Relaxed structures from a DFT study of F on O's site in Al2O3 (C2/m)

They can include metastable forms and reference structures, such as a clean host or a free molecule. Learned potentials proposed many of the starting structures, and made any amorphous part.

A periodic cell (76 Al, 1 F and 113 O atoms, charge +1), relaxed in HSE06:
190
Lattice="1.3653 11.6324 -5.4461 -10.4372 5.8162 -5.4461 3.1706 7.2702 10.8922" pbc="T T T"
Al -8.41 14.539 -9.285
Al -8.409 17.447 -9.283
O -8.024 11.631 -7.571
O -8.022 14.538 -7.574
O -8.011 17.451 -7.576
Al -5.206 15.997 -7.054
Al -5.2 13.088 -7.05
O -4.263 11.635 -6.766
O -4.263 14.545 -6.76
Al -2.434 14.517 -6.464
Al -8.324 10.175 -6.437
Al -8.325 13.087 -6.44
Al -8.323 15.997 -6.443
O -6.496 10.18 -5.806
O -0.59 11.629 -5.815
O -6.497 13.086 -5.811
O -6.499 15.992 -5.811
O -6.496 18.905 -5.81
O -8.489 8.731 -5.074
O -2.578 10.179 -5.083
O -8.488 11.632 -5.076
O -2.575 13.092 -5.085
O -8.491 14.533 -5.077
O -2.55 16.014 -5.043
Al -0.746 10.169 -4.461
Al -0.749 13.05 -4.454
Al -6.656 14.539 -4.45
Al -6.657 17.449 -4.451
Al -6.652 20.355 -4.45
Al -6.65 5.818 -4.447
Al -6.651 8.724 -4.446
Al -6.649 11.632 -4.448
O -4.807 8.722 -4.114
O 1.092 10.178 -4.127
O -4.808 11.635 -4.127
O 1.088 13.087 -4.129
O -4.809 14.54 -4.127
O -4.811 17.449 -4.125
Al -3.869 7.269 -3.825
Al -3.874 10.18 -3.842
Al -3.872 13.087 -3.838
Al -3.885 15.992 -3.829
O -6.964 4.364 -3.313
O -6.965 7.271 -3.312
O -1.064 8.721 -3.328
O -6.962 10.18 -3.313
O -1.066 11.622 -3.317
O -6.964 13.086 -3.315
O -1.05 14.544 -3.339
O -6.965 15.994 -3.319
O -6.965 18.902 -3.317
O -6.964 21.809 -3.32
O -3.472 4.366 -2.109
O -3.471 7.266 -2.108
O -3.475 10.188 -2.135
O -3.463 13.096 -2.133
O -3.45 16.008 -2.131
O -3.45 18.892 -2.129
Al -0.663 5.813 -1.606
Al -6.57 7.271 -1.608
Al -0.642 8.732 -1.638
Al -6.558 10.182 -1.609
Al -0.663 11.632 -1.611
Al -6.555 13.09 -1.612
Al -0.674 14.531 -1.621
Al -6.568 15.995 -1.613
Al -6.569 18.902 -1.61
Al -6.561 21.804 -1.613
Al -0.624 17.45 -1.453
O 0.26 4.357 -1.305
O -5.632 5.817 -1.306
O 0.26 7.269 -1.305
O -5.627 8.722 -1.314
O 0.276 10.183 -1.323
O -5.621 11.636 -1.322
O 0.268 13.088 -1.33
O -5.62 14.547 -1.328
O 0.272 15.987 -1.34
O -5.63 17.448 -1.325
O -5.622 20.35 -1.326
Al -3.805 5.816 -0.979
Al -3.798 8.747 -1.015
Al -3.785 11.644 -0.999
Al 2.111 13.085 -0.995
Al -3.784 14.546 -0.993
Al -3.802 17.45 -0.985
Al -3.784 20.356 -0.991
O -1.95 2.889 -0.401
O -1.95 8.74 -0.399
O -7.855 10.18 -0.367
O -1.957 11.635 -0.365
O -7.853 13.085 -0.371
O -1.955 14.548 -0.366
O -1.943 5.815 -0.298
O -1.969 17.45 -0.339
O -3.915 7.25 0.404
O -3.939 10.173 0.364
O 1.952 11.633 0.365
O -3.942 13.09 0.364
O 1.953 14.545 0.363
O -3.947 15.997 0.368
O -3.948 18.902 0.37
O -3.943 21.808 0.366
Al -2.079 4.247 0.877
Al -2.079 7.383 0.879
Al -2.116 10.215 0.996
Al -8.01 11.63 0.994
Al -2.114 13.096 0.998
Al -2.124 15.993 1.019
Al -2.126 18.911 1.018
O -0.303 4.373 1.341
O -0.303 7.259 1.341
O -6.173 8.725 1.32
O -0.279 10.179 1.317
O -6.17 11.631 1.32
O -0.276 13.088 1.319
O -6.175 14.538 1.318
O -0.274 16.001 1.312
O -6.18 17.447 1.323
O -0.275 18.893 1.31
O -6.179 20.356 1.323
Al 0.657 2.907 1.614
Al 0.669 5.816 1.612
Al -5.25 7.273 1.619
Al 0.655 8.725 1.612
Al -5.236 10.179 1.611
Al 0.66 11.634 1.611
Al -5.236 13.086 1.611
Al 0.659 14.542 1.61
Al -5.244 15.993 1.611
Al 0.671 17.447 1.622
Al -5.246 18.901 1.613
O -2.416 8.72 2.108
O -2.43 11.642 2.133
O -2.428 14.543 2.136
O -2.435 17.451 2.142
O -2.426 20.363 2.136
F -2.439 5.817 2.242
O 1.057 2.911 3.316
O 1.053 5.816 3.317
O 1.057 8.722 3.313
O -4.828 10.172 3.316
O 1.056 11.632 3.317
O -4.834 13.083 3.317
O 1.057 14.54 3.317
O -4.851 15.994 3.32
O 1.065 17.445 3.322
O 1.056 20.346 3.307
Al -2.04 8.737 3.826
Al -2.03 11.639 3.842
Al -2.028 14.543 3.845
Al -2.029 17.45 3.846
O -1.093 7.281 4.105
O -1.098 10.18 4.119
O -6.989 11.625 4.121
O -1.095 13.09 4.132
O -6.989 14.527 4.121
O -1.092 15.997 4.129
Al 0.745 10.18 4.45
Al 0.747 18.894 4.449
Al 0.764 4.357 4.455
Al 0.764 7.275 4.451
Al -5.15 11.63 4.451
Al 0.744 13.086 4.452
Al -5.15 14.534 4.453
Al 0.748 15.989 4.454
O -3.319 8.72 5.082
O 2.576 10.175 5.075
O -3.321 11.633 5.086
O 2.577 13.084 5.083
O -3.324 14.545 5.086
O 2.581 15.99 5.076
O 0.584 5.815 5.804
O 0.588 8.718 5.804
O 0.589 11.63 5.815
O -5.309 13.087 5.813
O 0.59 14.538 5.817
Al 2.424 8.719 6.433
Al -3.478 10.184 6.443
Al 2.418 11.631 6.435
Al 2.421 14.535 6.436
O -1.636 10.18 6.774
O -1.637 13.087 6.783
Al -0.707 8.719 7.045
Al -0.7 11.633 7.066
O 2.107 7.266 7.57
O 2.106 10.173 7.564
O 2.102 13.083 7.584
Al 2.511 7.259 9.276
Al 2.53 10.162 9.254

A periodic cell (76 Al, 1 F and 113 O atoms, charge -1), relaxed in HSE06:
190
Lattice="1.3653 11.6324 -5.4461 -10.4372 5.8162 -5.4461 3.1706 7.2702 10.8922" pbc="T T T"
Al -8.387 17.427 -9.283
O -8.015 11.629 -7.562
O -8.014 14.535 -7.572
O -8.01 17.452 -7.573
Al -5.222 13.07 -7.075
Al -5.186 15.989 -7.064
O -4.282 11.621 -6.774
O -4.279 14.517 -6.793
Al -2.444 14.511 -6.464
Al -8.334 10.179 -6.424
Al -8.339 13.082 -6.431
Al -8.316 15.999 -6.441
O -6.499 10.171 -5.812
O -0.59 11.602 -5.826
O -6.505 13.073 -5.818
O -6.481 16.001 -5.823
O -6.487 18.911 -5.821
O -8.489 8.721 -5.069
O -2.586 10.161 -5.084
O -8.503 11.62 -5.068
O -2.589 13.038 -5.103
O -8.456 14.565 -5.087
O -2.617 15.918 -5.112
Al -6.639 5.81 -4.46
Al -6.663 11.622 -4.45
Al -0.727 12.985 -4.485
Al -6.64 14.536 -4.46
Al -6.64 17.454 -4.457
Al -6.649 20.369 -4.462
Al -6.651 8.716 -4.45
Al -0.746 10.138 -4.448
O 1.124 13.05 -4.158
O -4.812 14.517 -4.152
O -4.809 8.708 -4.117
O 1.103 10.163 -4.127
O -4.818 11.616 -4.131
O -4.802 17.448 -4.147
Al -3.876 13.068 -3.851
Al -3.866 7.262 -3.812
Al -3.88 10.167 -3.837
Al -3.891 15.979 -3.826
O -0.993 14.348 -3.366
O -6.96 4.36 -3.324
O -6.957 7.26 -3.317
O -1.059 8.708 -3.301
O -6.956 10.164 -3.315
O -1.048 11.575 -3.323
O -6.969 13.081 -3.328
O -6.94 15.996 -3.32
O -6.954 18.912 -3.321
O -6.959 21.814 -3.314
F -1.63 16.493 -2.97
O -3.479 4.347 -2.133
O -3.45 7.255 -2.104
O -3.477 10.172 -2.134
O -3.504 13.081 -2.139
O -3.731 15.965 -2.089
O -3.541 18.904 -2.124
Al -0.657 14.604 -1.657
Al -0.697 5.806 -1.567
Al -6.55 7.263 -1.61
Al -0.667 8.729 -1.584
Al -6.561 10.161 -1.608
Al -0.643 11.656 -1.619
Al -6.596 13.064 -1.618
Al -6.549 15.993 -1.606
Al -6.583 18.919 -1.606
Al -6.568 21.819 -1.608
O 0.272 16.075 -1.373
O 0.265 4.358 -1.302
O -5.613 5.81 -1.324
O 0.257 7.26 -1.315
O -5.612 8.713 -1.319
O 0.281 10.188 -1.319
O -5.641 11.623 -1.328
O 0.274 13.12 -1.317
O -5.685 14.504 -1.284
O -5.674 17.473 -1.281
O -5.644 20.369 -1.31
Al -3.768 5.8 -0.961
Al -3.759 8.72 -0.967
Al -3.798 11.63 -1.007
Al 2.11 13.104 -0.996
Al -3.84 14.525 -0.984
Al -3.821 17.448 -0.982
Al -3.799 20.358 -0.996
O -1.961 2.855 -0.401
O -7.859 10.178 -0.371
O -1.95 11.661 -0.384
O -7.865 13.081 -0.354
O -1.97 14.566 -0.409
O -1.972 17.469 -0.409
O -1.977 5.721 -0.3
O -1.955 8.766 -0.347
O -3.929 7.27 0.405
O -3.95 10.213 0.352
O 1.972 11.648 0.368
O -3.95 13.099 0.359
O 1.958 14.552 0.364
O -3.959 15.998 0.388
O -3.961 18.912 0.37
O -3.947 21.814 0.364
Al -2.141 4.207 0.945
Al -2.109 16.022 0.94
Al -2.088 10.249 0.969
Al -8.018 11.633 0.995
Al -2.105 13.126 0.971
Al -2.114 18.891 0.955
Al -2.103 7.34 1.246
O -0.32 4.359 1.341
O -0.21 7.351 1.29
O -6.173 8.736 1.312
O -0.239 10.224 1.318
O -6.175 11.639 1.321
O -0.264 13.111 1.315
O -6.176 14.546 1.341
O -0.276 16.001 1.302
O -6.179 17.451 1.349
O -0.29 18.907 1.347
O -6.178 20.35 1.333
Al 0.64 2.9 1.612
Al 0.611 5.841 1.617
Al -5.25 7.275 1.612
Al 0.711 8.781 1.623
Al -5.231 10.186 1.605
Al 0.683 11.672 1.617
Al -5.238 13.091 1.609
Al 0.666 14.562 1.607
Al -5.239 15.999 1.628
Al 0.651 17.455 1.587
Al -5.238 18.901 1.623
Al -5.234 21.798 1.613
O -2.413 11.694 2.113
O -2.418 14.565 2.107
O -2.434 17.45 2.112
O -2.445 20.349 2.113
O -2.423 8.923 2.154
O 1.053 2.92 3.312
O 1.079 5.841 3.308
O 1.102 8.756 3.329
O -4.858 10.183 3.316
O 1.077 11.658 3.325
O -4.836 13.088 3.315
O 1.06 14.548 3.319
O -4.844 15.996 3.333
O 1.05 17.439 3.305
O 1.054 20.338 3.304
Al -2.056 5.956 3.604
Al -2.008 8.718 3.843
Al -2.018 11.632 3.819
Al -2.032 14.542 3.816
Al -2.044 17.441 3.818
O -1.074 10.194 4.141
O -6.991 11.635 4.127
O -1.093 13.095 4.125
O -6.987 14.535 4.119
O -1.101 15.995 4.122
O -1.031 7.326 4.255
Al 0.718 4.393 4.439
Al -5.147 11.631 4.448
Al 0.73 18.887 4.437
Al 0.762 7.288 4.463
Al 0.759 10.194 4.463
Al 0.743 13.098 4.464
Al -5.151 14.537 4.456
Al 0.74 15.997 4.452
O -3.331 8.733 5.071
O 2.588 10.195 5.09
O -3.314 11.63 5.069
O 2.57 13.104 5.099
O -3.321 14.54 5.075
O 2.576 15.994 5.086
O 0.606 5.812 5.826
O 0.616 8.751 5.836
O 0.594 11.643 5.82
O -5.295 13.075 5.806
O 0.587 14.542 5.824
Al 2.427 8.732 6.444
Al -3.48 10.168 6.431
Al 2.425 11.636 6.45
Al 2.418 14.527 6.462
O -1.642 10.174 6.766
O -1.634 13.084 6.772
Al -0.706 8.719 7.043
Al -0.704 11.626 7.057
O 2.114 7.272 7.577
O 2.115 10.183 7.578
O 2.101 13.079 7.602
Al 2.515 7.268 9.276
Al 2.519 10.172 9.273

The perfect supercell (76 Al and 114 O atoms), relaxed in DD-r2SCAN (33.2% exact exchange):
190
Lattice="1.3586 11.5454 -5.41 -10.3475 5.7727 -5.41 3.1359 7.2159 10.82" pbc="T T T"
Al -8.331 14.431 -9.22
Al -8.331 17.318 -9.22
O -7.936 11.545 -7.525
O -7.936 14.432 -7.525
O -7.936 17.318 -7.525
Al -5.153 12.988 -7.01
Al -5.153 15.875 -7.01
O -4.222 11.545 -6.724
O -4.222 14.431 -6.724
Al -8.25 10.102 -6.397
Al -8.25 12.988 -6.397
Al -2.397 14.432 -6.397
Al -8.25 15.875 -6.397
O -6.434 10.102 -5.772
O -0.581 11.545 -5.772
O -6.434 12.988 -5.772
O -6.434 15.875 -5.772
O -6.434 18.761 -5.772
O -8.409 8.659 -5.048
O -2.556 10.102 -5.048
O -8.409 11.545 -5.048
O -2.556 12.988 -5.048
O -8.409 14.432 -5.048
O -2.556 15.875 -5.048
Al -6.593 5.772 -4.422
Al -6.593 8.659 -4.422
Al -0.74 10.102 -4.422
Al -6.593 11.545 -4.422
Al -0.74 12.988 -4.422
Al -6.593 14.432 -4.422
Al -6.593 17.318 -4.422
Al -6.593 20.204 -4.422
O -4.768 8.659 -4.095
O 1.085 10.102 -4.095
O -4.768 11.545 -4.095
O 1.085 12.988 -4.095
O -4.768 14.432 -4.095
O -4.768 17.318 -4.095
Al -3.837 7.216 -3.81
Al -3.837 10.102 -3.809
Al -3.837 12.988 -3.809
Al -3.837 15.875 -3.809
O -6.907 4.329 -3.294
O -6.907 7.216 -3.294
O -1.054 8.659 -3.294
O -6.907 10.102 -3.294
O -1.055 11.545 -3.294
O -6.907 12.988 -3.294
O -1.055 14.432 -3.294
O -6.907 15.875 -3.294
O -6.907 18.761 -3.294
O -6.907 21.647 -3.294
O -3.441 4.329 -2.115
O -3.441 7.216 -2.115
O -3.441 10.102 -2.115
O -3.441 12.988 -2.115
O -3.441 15.875 -2.115
O -3.441 18.761 -2.115
Al -0.659 5.772 -1.6
Al -6.512 7.216 -1.6
Al -0.659 8.659 -1.6
Al -6.512 10.102 -1.6
Al -0.659 11.545 -1.6
Al -6.512 12.988 -1.6
Al -0.659 14.432 -1.6
Al -6.512 15.875 -1.6
Al -0.659 17.318 -1.6
Al -6.512 18.761 -1.6
Al -6.512 21.647 -1.6
O 0.272 4.329 -1.314
O -5.581 5.773 -1.314
O 0.272 7.216 -1.314
O -5.581 8.659 -1.314
O 0.272 10.102 -1.314
O -5.581 11.545 -1.314
O 0.272 12.988 -1.314
O -5.581 14.432 -1.314
O 0.272 15.875 -1.314
O -5.581 17.318 -1.314
O -5.581 20.204 -1.314
Al -3.755 5.773 -0.987
Al -3.755 8.659 -0.987
Al -3.755 11.545 -0.987
Al 2.098 12.988 -0.987
Al -3.755 14.432 -0.987
Al -3.755 17.318 -0.987
Al -3.755 20.204 -0.987
O -1.94 2.886 -0.362
O -1.94 5.773 -0.362
O -1.94 8.659 -0.361
O -7.793 10.102 -0.362
O -1.94 11.545 -0.362
O -7.793 12.988 -0.362
O -1.94 14.432 -0.362
O -1.94 17.318 -0.362
O -3.915 7.216 0.362
O -3.915 10.102 0.362
O 1.938 11.545 0.363
O -3.915 12.988 0.362
O 1.938 14.432 0.362
O -3.915 15.875 0.362
O -3.915 18.761 0.362
O -3.915 21.647 0.362
Al -2.099 4.329 0.988
Al -2.099 7.216 0.988
Al -2.099 10.102 0.988
Al -7.952 11.545 0.988
Al -2.099 12.988 0.988
Al -2.099 15.875 0.988
Al -2.099 18.761 0.988
O -0.273 4.329 1.315
O -0.273 7.216 1.315
O -6.126 8.659 1.315
O -0.274 10.102 1.315
O -6.126 11.545 1.315
O -0.273 12.988 1.315
O -6.126 14.432 1.315
O -0.273 15.875 1.315
O -6.126 17.318 1.315
O -0.273 18.761 1.315
O -6.126 20.204 1.315
Al 0.658 2.886 1.6
Al 0.658 5.773 1.6
Al -5.195 7.216 1.601
Al 0.658 8.659 1.6
Al -5.195 10.102 1.6
Al 0.658 11.545 1.6
Al -5.195 12.988 1.6
Al 0.658 14.431 1.6
Al -5.195 15.875 1.6
Al 0.658 17.318 1.6
Al -5.195 18.761 1.6
O -2.413 5.773 2.116
O -2.413 8.659 2.116
O -2.413 11.545 2.116
O -2.413 14.432 2.115
O -2.413 17.318 2.115
O -2.413 20.204 2.115
O 1.053 2.886 3.295
O 1.053 5.773 3.295
O 1.053 8.659 3.295
O -4.799 10.102 3.295
O 1.053 11.545 3.295
O -4.799 12.988 3.295
O 1.053 14.431 3.295
O -4.8 15.875 3.295
O 1.053 17.318 3.295
O 1.053 20.204 3.295
Al -2.017 8.659 3.81
Al -2.017 11.545 3.81
Al -2.017 14.431 3.81
Al -2.017 17.318 3.81
O -1.086 7.216 4.096
O -1.086 10.102 4.096
O -6.939 11.545 4.096
O -1.086 12.988 4.096
O -6.939 14.431 4.096
O -1.086 15.875 4.096
Al 0.739 4.329 4.423
Al 0.739 7.216 4.423
Al 0.739 10.102 4.423
Al -5.114 11.545 4.423
Al 0.739 12.988 4.423
Al -5.114 14.431 4.423
Al 0.739 15.875 4.423
Al 0.739 18.761 4.423
O -3.298 8.659 5.048
O 2.555 10.102 5.048
O -3.298 11.545 5.048
O 2.555 12.988 5.048
O -3.298 14.431 5.048
O 2.555 15.875 5.048
O 0.58 5.773 5.772
O 0.58 8.659 5.772
O 0.58 11.545 5.772
O -5.273 12.988 5.772
O 0.58 14.431 5.772
Al 2.396 8.659 6.398
Al -3.457 10.102 6.398
Al 2.396 11.545 6.398
Al 2.396 14.431 6.398
O -1.632 10.102 6.724
O -1.632 12.988 6.725
Al -0.701 8.659 7.01
Al -0.701 11.545 7.01
O 2.082 7.216 7.525
O 2.082 10.102 7.525
O 2.082 12.988 7.525
Al 2.477 7.216 9.22
Al 2.477 10.102 9.22

A periodic cell (76 Al, 1 F and 113 O atoms, charge +1), relaxed in DD-r2SCAN (33.2% exact exchange):
190
Lattice="1.3586 11.5454 -5.41 -10.3475 5.7727 -5.41 3.1359 7.2159 10.82" pbc="T T T"
Al -8.329 17.318 -9.222
O -7.948 11.544 -7.522
O -7.945 14.43 -7.525
O -7.936 17.321 -7.527
Al -5.155 12.991 -7.003
Al -5.16 15.878 -7.007
O -4.221 11.548 -6.724
O -4.222 14.437 -6.717
Al -8.249 10.099 -6.395
Al -8.251 12.989 -6.397
Al -2.407 14.41 -6.42
Al -8.249 15.877 -6.4
O -6.437 10.104 -5.766
O -0.579 11.543 -5.774
O -6.438 12.989 -5.77
O -6.44 15.872 -5.771
O -6.438 18.764 -5.77
O -2.554 10.103 -5.051
O -2.55 12.994 -5.053
O -8.417 8.666 -5.044
O -8.415 11.545 -5.046
O -8.419 14.424 -5.046
O -2.526 15.895 -5.011
Al -6.593 5.775 -4.418
Al -6.594 8.659 -4.417
Al -0.738 10.093 -4.432
Al -6.592 11.545 -4.42
Al -0.74 12.954 -4.425
Al -6.6 14.43 -4.421
Al -6.6 17.318 -4.422
Al -6.596 20.203 -4.422
O -4.765 8.657 -4.085
O 1.085 10.102 -4.098
O -4.766 11.548 -4.098
O 1.081 12.99 -4.1
O -4.768 14.431 -4.098
O -4.77 17.319 -4.096
Al -3.831 7.215 -3.8
Al -3.836 10.104 -3.817
Al -3.834 12.989 -3.813
Al -3.849 15.872 -3.805
O -6.909 4.332 -3.29
O -6.91 7.217 -3.29
O -1.057 8.656 -3.305
O -6.907 10.104 -3.291
O -1.059 11.536 -3.295
O -6.909 12.988 -3.293
O -1.043 14.437 -3.316
O -6.911 15.874 -3.297
O -6.91 18.761 -3.295
O -6.909 21.647 -3.298
O -3.437 4.334 -2.096
O -3.436 7.212 -2.094
O -3.44 10.112 -2.121
O -3.428 12.998 -2.12
O -3.413 15.889 -2.119
O -3.413 18.75 -2.117
Al -0.66 5.769 -1.596
Al -6.518 7.217 -1.597
Al -0.639 8.667 -1.626
Al -6.506 10.106 -1.598
Al -0.659 11.545 -1.601
Al -6.503 12.992 -1.601
Al -0.669 14.422 -1.611
Al -6.516 15.875 -1.603
Al -6.517 18.76 -1.6
Al -6.509 21.641 -1.603
Al -0.623 17.32 -1.451
O 0.26 4.324 -1.299
O -5.584 5.774 -1.299
O 0.26 7.215 -1.299
O -5.578 8.657 -1.307
O 0.275 10.107 -1.316
O -5.573 11.549 -1.315
O 0.268 12.99 -1.323
O -5.572 14.439 -1.322
O 0.271 15.868 -1.335
O -5.581 17.318 -1.319
O -5.574 20.197 -1.321
Al -3.771 5.773 -0.972
Al -3.764 8.682 -1.007
Al -3.752 11.557 -0.992
Al 2.095 12.988 -0.988
Al -3.75 14.438 -0.987
Al -3.768 17.32 -0.978
Al -3.751 20.204 -0.985
O -1.933 2.869 -0.394
O -1.933 8.674 -0.392
O -7.789 10.104 -0.363
O -1.939 11.548 -0.361
O -7.788 12.988 -0.366
O -1.937 14.439 -0.362
O -1.925 5.771 -0.295
O -1.95 17.319 -0.337
O -3.884 7.195 0.4
O -3.909 10.097 0.359
O 1.934 11.546 0.36
O -3.911 12.993 0.359
O 1.935 14.437 0.357
O -3.916 15.878 0.362
O -3.917 18.761 0.364
O -3.912 21.645 0.361
Al -2.064 4.219 0.874
Al -2.064 7.325 0.876
Al -2.1 10.137 0.988
Al -7.947 11.543 0.987
Al -2.099 12.998 0.991
Al -2.108 15.873 1.01
Al -2.109 18.77 1.01
O -0.301 4.341 1.334
O -0.302 7.204 1.334
O -6.125 8.661 1.313
O -0.279 10.102 1.31
O -6.122 11.545 1.313
O -0.275 12.991 1.312
O -6.126 14.429 1.311
O -0.274 15.882 1.305
O -6.131 17.317 1.315
O -0.274 18.752 1.303
O -6.13 20.204 1.315
Al 0.654 2.886 1.603
Al 0.667 5.772 1.601
Al -5.207 7.219 1.607
Al 0.652 8.66 1.601
Al -5.192 10.103 1.6
Al 0.656 11.547 1.6
Al -5.192 12.989 1.601
Al 0.656 14.434 1.599
Al -5.199 15.874 1.6
Al 0.667 17.317 1.611
Al -5.202 18.76 1.602
Al -5.194 21.647 1.596
O -2.402 8.653 2.095
O -2.416 11.554 2.119
O -2.414 14.434 2.122
O -2.421 17.321 2.127
O -2.413 20.211 2.122
F -2.42 5.774 2.219
O 1.05 2.889 3.293
O 1.047 5.772 3.295
O 1.05 8.657 3.291
O -4.786 10.096 3.293
O 1.049 11.545 3.295
O -4.792 12.986 3.295
O 1.05 14.431 3.294
O -4.809 15.874 3.297
O 1.058 17.315 3.299
O 1.049 20.195 3.285
Al -2.028 8.672 3.8
Al -2.019 11.553 3.816
Al -2.017 14.435 3.819
Al -2.018 17.32 3.82
O -1.087 7.225 4.074
O -1.091 10.104 4.09
O -6.935 11.538 4.092
O -1.088 12.992 4.102
O -6.935 14.419 4.092
O -1.086 15.878 4.099
Al 0.754 4.325 4.425
Al 0.755 7.221 4.422
Al 0.737 10.104 4.421
Al -5.11 11.544 4.422
Al 0.735 12.989 4.423
Al -5.11 14.426 4.424
Al 0.74 15.87 4.425
Al 0.738 18.753 4.419
O 2.552 10.1 5.043
O 2.557 15.87 5.044
O -3.295 8.655 5.05
O -3.296 11.546 5.054
O 2.553 12.987 5.051
O -3.299 14.436 5.054
O 0.573 5.772 5.763
O 0.578 8.653 5.763
O 0.578 11.543 5.774
O -5.272 12.989 5.772
O 0.58 14.43 5.776
Al 2.398 8.655 6.39
Al -3.456 10.108 6.4
Al 2.392 11.544 6.392
Al 2.395 14.426 6.393
O -1.629 10.104 6.731
O -1.63 12.989 6.74
Al -0.703 8.654 6.999
Al -0.696 11.547 7.019
O 2.079 7.212 7.52
O 2.078 10.097 7.514
O 2.074 12.985 7.534
Al 2.48 7.205 9.214
Al 2.498 10.087 9.193

A periodic cell (76 Al, 1 F and 113 O atoms, charge -1), relaxed in DD-r2SCAN (33.2% exact exchange):
190
Lattice="1.3586 11.5454 -5.41 -10.3475 5.7727 -5.41 3.1359 7.2159 10.82" pbc="T T T"
Al -8.306 17.296 -9.222
O -7.938 11.544 -7.513
O -7.937 14.428 -7.523
O -7.933 17.323 -7.524
Al -5.174 12.975 -7.028
Al -5.14 15.872 -7.017
O -4.239 11.536 -6.733
O -4.234 14.412 -6.748
Al -8.259 10.105 -6.381
Al -8.263 12.987 -6.389
Al -2.414 14.404 -6.417
Al -8.242 15.881 -6.398
O -6.439 10.097 -5.772
O -0.578 11.516 -5.787
O -6.445 12.977 -5.778
O -6.422 15.883 -5.783
O -6.428 18.771 -5.78
O -2.561 10.086 -5.054
O -2.563 12.942 -5.073
O -8.384 14.457 -5.056
O -2.588 15.806 -5.069
O -8.415 8.657 -5.038
O -8.429 11.534 -5.037
Al -0.715 12.886 -4.459
Al -6.581 5.768 -4.431
Al -6.593 8.653 -4.421
Al -0.736 10.063 -4.42
Al -6.605 11.537 -4.422
Al -6.584 14.429 -4.432
Al -6.584 17.326 -4.428
Al -6.592 20.218 -4.432
O -4.766 8.645 -4.089
O 1.097 10.088 -4.099
O -4.775 11.532 -4.103
O 1.12 12.952 -4.131
O -4.77 14.41 -4.125
O -4.762 17.322 -4.119
Al -3.828 7.21 -3.787
Al -3.841 10.093 -3.813
Al -3.837 12.972 -3.827
Al -3.86 15.862 -3.8
O -6.904 4.329 -3.301
O -6.901 7.207 -3.295
O -1.052 8.644 -3.28
O -6.9 10.09 -3.294
O -1.04 11.487 -3.303
O -6.913 12.985 -3.307
O -0.982 14.232 -3.345
O -6.884 15.878 -3.298
O -6.9 18.773 -3.299
O -6.903 21.653 -3.292
F -1.607 16.338 -2.914
O -3.444 4.318 -2.114
O -3.415 7.203 -2.091
O -3.443 10.098 -2.121
O -3.47 12.986 -2.126
O -3.706 15.849 -2.076
O -3.509 18.764 -2.111
Al -0.693 5.766 -1.556
Al -6.498 7.21 -1.599
Al -0.661 8.667 -1.575
Al -6.508 10.087 -1.598
Al -0.639 11.572 -1.61
Al -6.545 12.967 -1.608
Al -0.654 14.499 -1.648
Al -6.497 15.875 -1.595
Al -6.532 18.78 -1.595
Al -6.516 21.659 -1.598
O 0.279 15.954 -1.36
O 0.265 4.328 -1.294
O -5.564 5.768 -1.315
O 0.259 7.209 -1.31
O -5.564 8.65 -1.313
O 0.281 10.115 -1.313
O -5.593 11.538 -1.322
O 0.274 13.026 -1.31
O -5.638 14.396 -1.276
O -5.628 17.345 -1.272
O -5.596 20.219 -1.303
Al -3.735 5.761 -0.951
Al -3.726 8.657 -0.961
Al -3.764 11.545 -1.001
Al 2.095 13.008 -0.99
Al -3.808 14.419 -0.977
Al -3.79 17.32 -0.975
Al -3.766 20.207 -0.99
O -1.943 2.838 -0.395
O -7.793 10.104 -0.367
O -1.933 11.576 -0.381
O -7.799 12.985 -0.35
O -1.954 14.46 -0.407
O -1.954 17.34 -0.408
O -1.958 5.687 -0.29
O -1.936 8.701 -0.345
O -3.918 10.137 0.348
O -3.899 7.219 0.399
O 1.954 11.563 0.363
O -3.919 13.002 0.354
O 1.942 14.444 0.36
O -3.929 15.881 0.383
O -3.929 18.772 0.365
O -3.915 21.653 0.359
Al -2.126 4.178 0.95
Al -2.094 15.904 0.931
Al -2.098 18.752 0.947
Al -2.072 10.171 0.962
Al -7.954 11.548 0.987
Al -2.09 13.028 0.962
Al -2.085 7.28 1.228
O -0.318 4.326 1.335
O -0.208 7.297 1.278
O -6.125 8.674 1.304
O -0.239 10.149 1.311
O -6.125 11.553 1.313
O -0.265 13.015 1.308
O -6.127 14.439 1.334
O -0.276 15.882 1.295
O -6.131 17.322 1.343
O -0.289 18.768 1.338
O -6.129 20.199 1.325
Al 0.638 2.879 1.601
Al 0.609 5.798 1.605
Al -5.207 7.224 1.6
Al 0.706 8.717 1.611
Al -5.186 10.112 1.594
Al 0.679 11.586 1.606
Al -5.193 12.995 1.597
Al 0.662 14.455 1.595
Al -5.195 15.881 1.617
Al 0.647 17.326 1.575
Al -5.194 18.761 1.612
Al -5.189 21.636 1.602
O -2.405 8.852 2.137
O -2.4 11.606 2.099
O -2.405 14.457 2.092
O -2.419 17.322 2.096
O -2.429 20.2 2.098
O 1.049 2.898 3.289
O 1.072 5.8 3.285
O 1.093 8.691 3.306
O -4.816 10.109 3.293
O 1.07 11.571 3.303
O -4.794 12.992 3.292
O 1.053 14.44 3.296
O -4.802 15.879 3.311
O 1.043 17.31 3.28
O 1.049 20.188 3.281
Al -2.044 5.907 3.578
Al -1.997 8.654 3.815
Al -2.007 11.546 3.793
Al -2.022 14.435 3.79
Al -2.033 17.312 3.791
O -1.068 10.119 4.111
O -6.935 11.55 4.097
O -1.087 12.998 4.095
O -6.932 14.429 4.089
O -1.095 15.877 4.092
O -1.028 7.27 4.222
Al 0.714 4.361 4.41
Al 0.752 7.234 4.434
Al 0.75 10.119 4.434
Al -5.107 11.545 4.418
Al 0.734 13.001 4.434
Al -5.111 14.431 4.427
Al 0.731 15.878 4.422
Al 0.723 18.746 4.406
O -3.306 8.669 5.037
O -3.289 11.545 5.037
O -3.296 14.433 5.043
O 2.563 10.12 5.059
O 2.546 13.008 5.068
O 2.552 15.875 5.054
O 0.596 5.772 5.784
O 0.604 8.686 5.794
O 0.583 11.558 5.78
O -5.257 12.979 5.765
O 0.576 14.435 5.782
Al 2.401 8.668 6.4
Al -3.457 10.095 6.387
Al 2.398 11.551 6.407
Al 2.392 14.42 6.418
O -1.634 10.101 6.724
O -1.626 12.987 6.73
Al -0.702 8.656 6.996
Al -0.7 11.541 7.013
O 2.087 7.22 7.527
O 2.086 10.108 7.528
O 2.073 12.983 7.553
Al 2.486 7.215 9.213
Al 2.487 10.098 9.212
